Relaxed point defects in LaPt3Be2 (Imm2)

Each is one defect in a periodic cell, named by the atoms that it adds and removes. Nearby atoms may have rearranged, and its site needn't be the most stable one. Unless it was free, the lattice is the bulk crystal's, which may come from another functional.

One Pt vacancy (Be16La8Pt23), relaxed in r2SCAN:
47
Lattice="-5.4131 -5.5208 6.4103 -5.4131 5.5208 6.4103 -5.4131 5.5208 -6.4103" pbc="T T T"
Be -7.065 5.502 -2.874
Pt -5.413 4.081 -2.544
Pt -8.122 1.33 -1.121
Pt -2.705 1.33 -1.121
Be -9.758 2.76 -1.15
Pt -8.122 4.191 -1.121
Pt -8.128 6.854 -1.148
Be -6.457 2.76 -0.789
Be -4.37 2.76 -0.789
Be -9.789 8.281 -0.847
La -10.826 0.039 0.301
La -10.826 5.482 0.301
La -5.413 0.013 0.37
La -5.413 5.508 0.37
Pt -10.826 8.281 1.227
Pt -5.413 2.76 1.284
Pt -8.149 0.03 1.456
Pt -2.677 0.03 1.456
Pt -8.149 5.491 1.456
La -8.143 8.281 2.306
La -8.244 2.76 2.353
Be -9.174 -0.019 3.536
Be -7.101 0.029 3.534
Be -3.725 0.029 3.534
Be -12.478 5.539 3.536
Be -9.174 5.539 3.536
Be -7.101 5.492 3.534
Pt -5.413 -1.403 3.716
Pt -5.413 1.434 3.829
Pt -5.413 4.087 3.829
Pt -10.826 1.419 3.88
Pt -10.826 4.102 3.88
Pt -10.826 6.96 3.866
Be -6.482 -2.76 5.261
Pt -8.118 -1.33 5.29
Pt -8.112 1.333 5.262
Pt -13.541 4.188 5.262
Pt -8.112 4.188 5.262
Be -11.871 2.76 5.576
Be -9.782 2.76 5.576
Be -6.45 2.76 5.563
Pt -10.826 2.76 7.618
Pt -8.091 -0.03 7.866
La -8.096 2.76 8.716
La -7.995 -2.76 8.763
Be -9.138 -0.029 9.944
Pt -10.826 1.403 10.126
